Relaxed surfaces of MoAs (Pnma)

Miller indices refer to the conventional cell with roughly a = 6.0 Å, b = 3.4 Å, c = 6.4 Å. A slab's termination, or an adsorbate's site, needn't be the most stable one. Unless it was free, the lattice is the bulk crystal's, which may come from another functional.

A (101) slab (8 As and 8 Mo atoms), relaxed in r2SCAN:
16
Lattice="3.3814 0 0 0 8.7792 0 0 0 22.3013" pbc="T T F"
As 0.845 7.585 7.306
As 0.845 2.627 7.771
Mo 2.536 0.534 8.159
Mo 0.845 5.117 8.355
Mo 2.536 3.436 9.563
Mo 0.845 8.008 9.823
As 2.536 5.949 9.999
As 2.536 0.956 10.634
As 0.845 3.198 11.668
As 0.845 6.984 12.302
Mo 2.536 4.925 12.478
Mo 0.845 0.718 12.739
Mo 2.536 7.816 13.946
Mo 0.845 3.62 14.143
As 2.536 1.526 14.531
As 2.536 5.348 14.995

A (101) slab with C added as an adsorbate (16 As, 1 C and 16 Mo atoms), relaxed in r2SCAN with the first 16 atoms held:
33
Lattice="6.7627 0 0 0 8.7792 0 0 0 22.3013" pbc="T T F"
As 0.845 7.585 6.056
As 4.227 7.585 6.056
As 0.845 2.627 6.521
As 4.227 2.627 6.521
Mo 2.536 0.534 6.909
Mo 5.917 0.534 6.909
Mo 0.845 5.117 7.105
Mo 4.227 5.117 7.105
Mo 2.536 3.436 8.313
Mo 5.917 3.436 8.313
Mo 0.845 8.008 8.573
Mo 4.227 8.008 8.573
As 2.536 5.949 8.749
As 5.917 5.949 8.749
As 2.536 0.956 9.384
As 5.917 0.956 9.384
As 4.227 3.17 10.386
As 0.845 3.252 10.401
As 0.845 6.99 11.048
As 4.227 6.989 11.11
Mo 2.582 4.941 11.229
Mo 5.871 4.941 11.229
Mo 0.845 0.778 11.378
Mo 4.227 0.69 11.459
Mo 0.845 3.504 12.892
Mo 4.227 3.508 12.864
Mo 2.345 7.699 12.919
Mo 6.109 7.699 12.919
As 2.538 1.47 13.214
As 5.916 1.47 13.214
As 2.54 5.167 13.774
As 5.913 5.167 13.774
C 0.845 7.706 14.075

A (101) slab with C added as an adsorbate (16 As, 1 C and 16 Mo atoms), relaxed in r2SCAN with the first 16 atoms held:
33
Lattice="6.7627 0 0 0 8.7792 0 0 0 22.3013" pbc="T T F"
As 0.845 7.585 6.056
As 4.227 7.585 6.056
As 0.845 2.627 6.521
As 4.227 2.627 6.521
Mo 2.536 0.534 6.909
Mo 5.917 0.534 6.909
Mo 0.845 5.117 7.105
Mo 4.227 5.117 7.105
Mo 2.536 3.436 8.313
Mo 5.917 3.436 8.313
Mo 0.845 8.008 8.573
Mo 4.227 8.008 8.573
As 2.536 5.949 8.749
As 5.917 5.949 8.749
As 2.536 0.956 9.384
As 5.917 0.956 9.384
As 0.844 3.201 10.438
As 4.226 3.173 10.382
As 4.225 6.943 10.945
As 0.846 6.953 11.052
Mo 2.57 4.931 11.214
Mo 5.881 4.932 11.213
Mo 4.225 0.673 11.429
Mo 0.846 0.679 11.476
Mo 2.611 7.714 12.82
Mo 5.843 7.712 12.817
Mo 0.846 3.559 12.922
Mo 4.225 3.562 12.861
As 2.569 1.521 13.202
As 5.885 1.521 13.197
C 0.845 7.928 13.492
As 2.564 5.261 13.755
As 5.888 5.261 13.754

A (101) slab with O added as an adsorbate (16 As, 16 Mo and 1 O atoms), relaxed in r2SCAN with the first 16 atoms held:
33
Lattice="6.7627 0 0 0 8.7792 0 0 0 22.3013" pbc="T T F"
As 0.845 7.585 6.056
As 4.227 7.585 6.056
As 0.845 2.627 6.521
As 4.227 2.627 6.521
Mo 2.536 0.534 6.909
Mo 5.917 0.534 6.909
Mo 0.845 5.117 7.105
Mo 4.227 5.117 7.105
Mo 2.536 3.436 8.313
Mo 5.917 3.436 8.313
Mo 0.845 8.008 8.573
Mo 4.227 8.008 8.573
As 2.536 5.949 8.749
As 5.917 5.949 8.749
As 2.536 0.956 9.384
As 5.917 0.956 9.384
As 0.845 3.247 10.389
As 4.227 3.172 10.389
As 0.845 6.959 10.984
Mo 2.568 4.947 11.236
Mo 5.886 4.946 11.236
As 4.226 7.02 11.247
Mo 0.845 0.731 11.385
Mo 4.23 0.701 11.457
Mo 0.848 3.505 12.862
Mo 4.229 3.536 12.858
Mo 2.196 7.702 12.925
Mo 6.25 7.703 12.919
As 2.532 1.46 13.184
As 5.923 1.462 13.188
As 2.536 5.155 13.801
As 5.923 5.156 13.799
O 0.845 7.774 14.293

A (101) slab with O added as an adsorbate (16 As, 16 Mo and 1 O atoms), relaxed in r2SCAN with the first 16 atoms held:
33
Lattice="6.7627 0 0 0 8.7792 0 0 0 22.3013" pbc="T T F"
As 0.845 7.585 6.056
As 4.227 7.585 6.056
As 0.845 2.627 6.521
As 4.227 2.627 6.521
Mo 2.536 0.534 6.909
Mo 5.917 0.534 6.909
Mo 0.845 5.117 7.105
Mo 4.227 5.117 7.105
Mo 2.536 3.436 8.313
Mo 5.917 3.436 8.313
Mo 0.845 8.008 8.573
Mo 4.227 8.008 8.573
As 2.536 5.949 8.749
As 5.917 5.949 8.749
As 2.536 0.956 9.384
As 5.917 0.956 9.384
As 0.833 3.205 10.39
As 4.239 3.205 10.39
As 0.855 6.974 11.098
As 4.217 6.974 11.098
Mo 2.536 4.935 11.215
Mo 5.917 4.945 11.227
Mo 0.787 0.708 11.452
Mo 4.285 0.708 11.452
Mo 5.917 7.776 12.747
Mo 0.737 3.556 12.86
Mo 4.335 3.556 12.86
As 2.536 1.614 12.989
Mo 2.536 7.764 13.009
As 5.917 1.469 13.36
As 2.536 5.11 13.756
As 5.917 5.337 13.765
O 2.536 8.02 14.688

A (101) slab (16 As and 16 Mo atoms), relaxed in r2SCAN with the first 16 atoms held:
32
Lattice="6.7627 0 0 0 8.7792 0 0 0 22.3013" pbc="T T F"
As 0.845 7.585 6.056
As 4.227 7.585 6.056
As 0.845 2.627 6.521
As 4.227 2.627 6.521
Mo 2.536 0.534 6.909
Mo 5.917 0.534 6.909
Mo 0.845 5.117 7.105
Mo 4.227 5.117 7.105
Mo 2.536 3.436 8.313
Mo 5.917 3.436 8.313
Mo 0.845 8.008 8.573
Mo 4.227 8.008 8.573
As 2.536 5.949 8.749
As 5.917 5.949 8.749
As 2.536 0.956 9.384
As 5.917 0.956 9.384
As 0.845 3.201 10.418
As 4.227 3.201 10.418
As 0.846 6.99 11.055
As 4.227 6.99 11.055
Mo 2.536 4.927 11.231
Mo 5.918 4.927 11.231
Mo 0.846 0.724 11.488
Mo 4.227 0.724 11.488
Mo 2.536 7.817 12.701
Mo 5.918 7.817 12.7
Mo 0.847 3.625 12.894
Mo 4.228 3.625 12.894
As 2.537 1.53 13.279
As 5.918 1.53 13.279
As 2.538 5.353 13.747
As 5.919 5.353 13.747
